Relaxed crystal structures

TaCr2 (P63/mmc), relaxed in PBE:
{"group": "P6_3/mmc", "cell": {"a": 4.893, "c": 8.047}, "sites": [["Ta", "4f", "1/3", "2/3", 0.0602], ["Cr", "2a", 0, 0, 0], ["Cr", "6h", 0.8301, 0.6602, 0.25]]}

Ta3Pt (Pm-3n), relaxed in PBE:
{"group": "Pm-3n", "cell": {"a": 5.192}, "sites": [["Pt", "2a", 0, 0, 0], ["Ta", "6c", 0.25, 0, 0.5]]}

Ta2ReOs (Fm-3m), relaxed in PBE:
{"group": "Fm-3m", "cell": {"a": 6.387}, "sites": [["Ta", "8c", 0.25, 0.25, 0.25], ["Re", "4a", 0, 0, 0], ["Os", "4b", 0.5, 0.5, 0.5]]}

Ta4ReOs3 (Im-3m), relaxed in PBE:
{"group": "Im-3m", "cell": {"a": 6.381}, "sites": [["Ta", "8c", 0.25, 0.25, 0.25], ["Re", "2a", 0, 0, 0], ["Os", "6b", 0, 0.5, 0.5]]}

Ta2ReRu (Fm-3m), relaxed in PBE:
{"group": "Fm-3m", "cell": {"a": 6.375}, "sites": [["Ta", "8c", 0.25, 0.25, 0.25], ["Re", "4a", 0, 0, 0], ["Ru", "4b", 0.5, 0.5, 0.5]]}

Ta3ReRu2 (P-3m1), relaxed in PBE:
{"group": "P-3m1", "cell": {"a": 4.503, "c": 5.51}, "sites": [["Re", "1a", 0, 0, 0], ["Ru", "2d", "1/3", "2/3", 0.3444], ["Ta", "1b", 0, 0, 0.5], ["Ta", "2d", "1/3", "2/3", 0.8405]]}

Ta4ReRu3 (Im-3m), relaxed in PBE:
{"group": "Im-3m", "cell": {"a": 6.361}, "sites": [["Ta", "8c", 0.25, 0.25, 0.25], ["Re", "2a", 0, 0, 0], ["Ru", "6b", 0, 0.5, 0.5]]}

Ta4ReRu3 (R-3m), relaxed in PBE:
{"group": "R-3m", "cell": {"a": 4.491, "c": 22.133}, "sites": [["Re", "3a", 0, 0, 0], ["Ru", "3b", 0, 0, 0.5], ["Ru", "6c", 0, 0, 0.244], ["Ta", "6c", 0, 0, 0.1219], ["Ta", "6c", 0, 0, 0.3728]]}

Ta5ReRu4 (R-3m), relaxed in PBE:
{"group": "R-3m", "cell": {"a": 4.493, "c": 27.66}, "sites": [["Re", "3a", 0, 0, 0], ["Ru", "6c", 0, 0, 0.1982], ["Ru", "6c", 0, 0, 0.406], ["Ta", "6c", 0, 0, 0.0968], ["Ta", "6c", 0, 0, 0.3017], ["Ta", "3b", 0, 0, 0.5]]}

Ta5ReOs4 (R-3m), no spin, relaxed in PBE:
{"group": "R-3m", "cell": {"a": 4.508, "c": 27.711}, "sites": [["Re", "3a", 0, 0, 0], ["Os", "6c", 0, 0, 0.1983], ["Os", "6c", 0, 0, 0.4037], ["Ta", "6c", 0, 0, 0.0975], ["Ta", "6c", 0, 0, 0.3012], ["Ta", "3b", 0, 0, 0.5]]}

Ta5ReRu2Os2 (R-3m), no spin, relaxed in PBE:
{"group": "R-3m", "cell": {"a": 4.5, "c": 27.706}, "sites": [["Re", "3a", 0, 0, 0], ["Os", "6c", 0, 0, 0.1989], ["Ru", "6c", 0, 0, 0.406], ["Ta", "6c", 0, 0, 0.0969], ["Ta", "6c", 0, 0, 0.3018], ["Ta", "3b", 0, 0, 0.5]]}

Ta6Co7 (R-3m), relaxed in PBE:
{"group": "R-3m", "cell": {"a": 4.862, "c": 26.137}, "sites": [["Co", "3a", 0, 0, 0], ["Co", "18h", 0.8318, 0.1682, 0.2573], ["Ta", "6c", 0, 0, 0.1644], ["Ta", "6c", 0, 0, 0.3429], ["Ta", "6c", 0, 0, 0.449]]}
